Relaxed structures: Hf2S3

One point defect at a time was put into Hf2S3: S vacancy; Hf vacancy (site 1 of 3); H interstitial. The perfect cell has 30 atoms. Its lattice was held, and the atoms relaxed.

Hf2S3 (R-3), relaxed in r2SCAN:
{"group": "R-3", "cell": {"a": 6.193, "c": 18.315}, "sites": [["Hf", "3a", 0, 0, 0], ["Hf", "3b", 0, 0, 0.5], ["Hf", "6c", 0, 0, 0.1685], ["S", "18f", 0.0016, 0.3309, 0.5839]]}

A neutral S vacancy in Hf2S3 (R-3), 30-atom cell, relaxed in r2SCAN:
29
Lattice="0 -3.5756 6.105 0 7.1513 6.105 -9.2898 5.3635 0" pbc="T T T"
S -4.132 3.578 1.525
S -7.23 5.323 1.485
Hf -3.069 1.788 2.998
Hf -6.244 3.592 3.057
Hf -9.257 5.342 3.102
Hf -3.089 5.37 3.097
Hf -9.265 8.928 3.075
S -2.083 -0.02 4.565
S -5.112 1.812 4.555
S -8.24 3.584 4.634
S -2.051 3.567 4.594
S -5.177 5.354 4.585
S -8.256 7.162 4.603
Hf -0.024 -3.521 6.137
Hf -3.061 1.765 6.095
Hf -6.19 7.145 6.112
S -1.013 1.734 7.641
S -4.114 3.568 7.616
S -7.271 5.369 7.61
S -1.044 5.39 7.615
S -4.12 7.143 7.62
S -7.214 8.952 7.614
Hf -6.226 3.549 9.103
Hf -3.085 5.348 9.14
Hf -9.282 8.982 9.14
Hf -6.224 7.163 9.198
S -2.072 3.614 10.714
S -5.151 5.341 10.661
S -8.314 7.145 10.71

A neutral S vacancy in Hf2S3 (R-3), 30-atom cell, relaxed in PBEsol (doubtful: it relaxed to a cell whose proportions differ from the given one's by over 8%):
29
Lattice="0 -3.5052 6.1333 0 7.0104 6.1333 -9.1068 5.2578 0" pbc="T T T"
Hf -0.037 0.067 0.048
S -4.061 3.494 1.5
S -7.075 5.221 1.478
Hf -3.061 1.757 3.027
Hf -6.11 3.502 3.067
Hf -9.053 5.191 3.12
Hf -3.029 5.264 3.092
S -2.032 -0.023 4.589
S -5.036 1.769 4.616
S -2.011 3.505 4.619
S -5.061 5.238 4.619
S -8.11 7.017 4.624
S -8.059 3.517 4.686
Hf -2.994 1.728 6.121
Hf -6.072 7.001 6.132
S -4.044 3.507 7.62
S -7.132 5.252 7.627
S -1.02 5.265 7.633
S -4.032 7.006 7.632
S -7.088 8.786 7.618
S -0.974 1.715 7.651
Hf -6.088 3.483 9.155
Hf -3.03 5.236 9.181
Hf -9.069 5.299 9.234
Hf -6.108 7.037 9.228
Hf -9.089 8.794 9.198
S -5.047 5.253 10.729
S -2.046 3.53 10.779
S -8.134 7.009 10.805

A neutral Hf vacancy (site 1 of 3) in Hf2S3 (R-3), 30-atom cell, relaxed in r2SCAN:
{"group": "P-1", "cell": {"a": 7.075, "b": 9.403, "c": 10.727, "alpha": 112.35, "beta": 104.64, "gamma": 100.13}, "sites": [["Hf", "1c", 0, 0.5, 0], ["Hf", "2i", 0.0018, 0.4972, 0.335], ["Hf", "2i", 0.3237, 0.8339, 0.3307], ["Hf", "2i", 0.3264, 0.8368, 0.9955], ["Hf", "2i", 0.3291, 0.8287, 0.6675], ["Hf", "2i", 0.335, 0.3318, 0.6689], ["S", "2i", 0.0532, 0.8068, 0.4471], ["S", "2i", 0.0564, 0.8047, 0.776], ["S", "2i", 0.058, 0.8003, 0.1081], ["S", "2i", 0.277, 0.529, 0.8895], ["S", "2i", 0.2784, 0.5265, 0.2217], ["S", "2i", 0.282, 0.5259, 0.5558], ["S", "2i", 0.3913, 0.1364, 0.7775], ["S", "2i", 0.3925, 0.1419, 0.4459], ["S", "2i", 0.3974, 0.1373, 0.112]]}

A neutral Hf vacancy (site 1 of 3) in Hf2S3 (R-3), 30-atom cell, relaxed in PBEsol (doubtful: it relaxed to a cell whose proportions differ from the given one's by over 8%):
{"group": "P-1", "cell": {"a": 7.064, "b": 9.315, "c": 10.516, "alpha": 112.11, "beta": 104.36, "gamma": 101.43}, "sites": [["Hf", "1c", 0, 0.5, 0], ["Hf", "2i", 0.0057, 0.4976, 0.3315], ["Hf", "2i", 0.3305, 0.8413, 0.0042], ["Hf", "2i", 0.3341, 0.3373, 0.6692], ["Hf", "2i", 0.3342, 0.8373, 0.3348], ["Hf", "2i", 0.3374, 0.8385, 0.6676], ["S", "2i", 0.0528, 0.3074, 0.1092], ["S", "2i", 0.0562, 0.3024, 0.4443], ["S", "2i", 0.0576, 0.3026, 0.7787], ["S", "2i", 0.2707, 0.0295, 0.5545], ["S", "2i", 0.2786, 0.0299, 0.2247], ["S", "2i", 0.2833, 0.0275, 0.8884], ["S", "2i", 0.3892, 0.6384, 0.1092], ["S", "2i", 0.3901, 0.6416, 0.7786], ["S", "2i", 0.3947, 0.6387, 0.4475]]}

A neutral H interstitial in Hf2S3 (R-3), 30-atom cell, relaxed in r2SCAN:
31
Lattice="0 -3.5756 6.105 0 7.1513 6.105 -9.2898 5.3635 0" pbc="T T T"
S -4.144 3.557 1.455
S -1.079 1.724 1.603
S -7.26 5.253 1.583
H -5.208 1.731 2.505
Hf -3.336 1.709 3.047
Hf -6.176 3.337 3.049
Hf -6.196 7.08 3.007
Hf -0.035 -0.098 3.115
Hf -0.029 3.56 3.071
Hf -3.142 5.256 3.117
S -2.129 -0.036 4.605
S -8.246 3.511 4.629
S -2.082 3.481 4.576
S -5.233 5.271 4.575
S -8.286 7.109 4.568
S -5.237 1.767 4.866
Hf -6.228 7.091 6.077
Hf -0.025 7.101 6.134
Hf -3.085 1.758 6.159
S -4.138 6.999 7.539
S -7.337 8.889 7.486
S -1.043 1.721 7.662
S -4.104 3.541 7.676
S -1.09 5.309 7.651
S -7.253 5.359 7.694
Hf -9.246 8.885 9.146
Hf -3.149 5.377 9.188
Hf -6.167 7.271 9.205
S -2.078 3.538 10.671
S -5.199 5.312 10.688
S -8.292 7.085 10.723

A neutral H interstitial in Hf2S3 (R-3), 30-atom cell, relaxed in PBEsol (doubtful: it relaxed to a cell whose proportions differ from the given one's by over 8%):
31
Lattice="0 -3.5052 6.1333 0 7.0104 6.1333 -9.1068 5.2578 0" pbc="T T T"
S -4.066 3.47 1.453
S -1.065 1.699 1.589
S -7.101 5.162 1.566
H -5.107 1.695 2.504
Hf -6.077 6.951 3.037
Hf -0.036 -0.102 3.119
Hf -3.235 1.676 3.071
Hf -6.063 3.311 3.064
Hf -0.022 3.483 3.087
Hf -3.08 5.17 3.114
S -2.039 3.435 4.618
S -5.121 5.158 4.618
S -8.137 6.961 4.613
S -2.07 -0.047 4.651
S -8.079 3.454 4.671
S -5.146 1.72 4.869
Hf -6.103 6.95 6.112
Hf -3.029 1.725 6.177
Hf -0.028 6.961 6.164
S -7.193 8.719 7.531
S -4.045 6.874 7.569
S -1.013 1.693 7.677
S -4.041 3.483 7.679
S -7.116 5.233 7.698
S -1.071 5.187 7.659
Hf -3.08 5.257 9.229
Hf -6.055 7.085 9.239
Hf -9.082 8.715 9.2
S -2.057 3.463 10.751
S -5.093 5.224 10.766
S -8.118 6.937 10.794
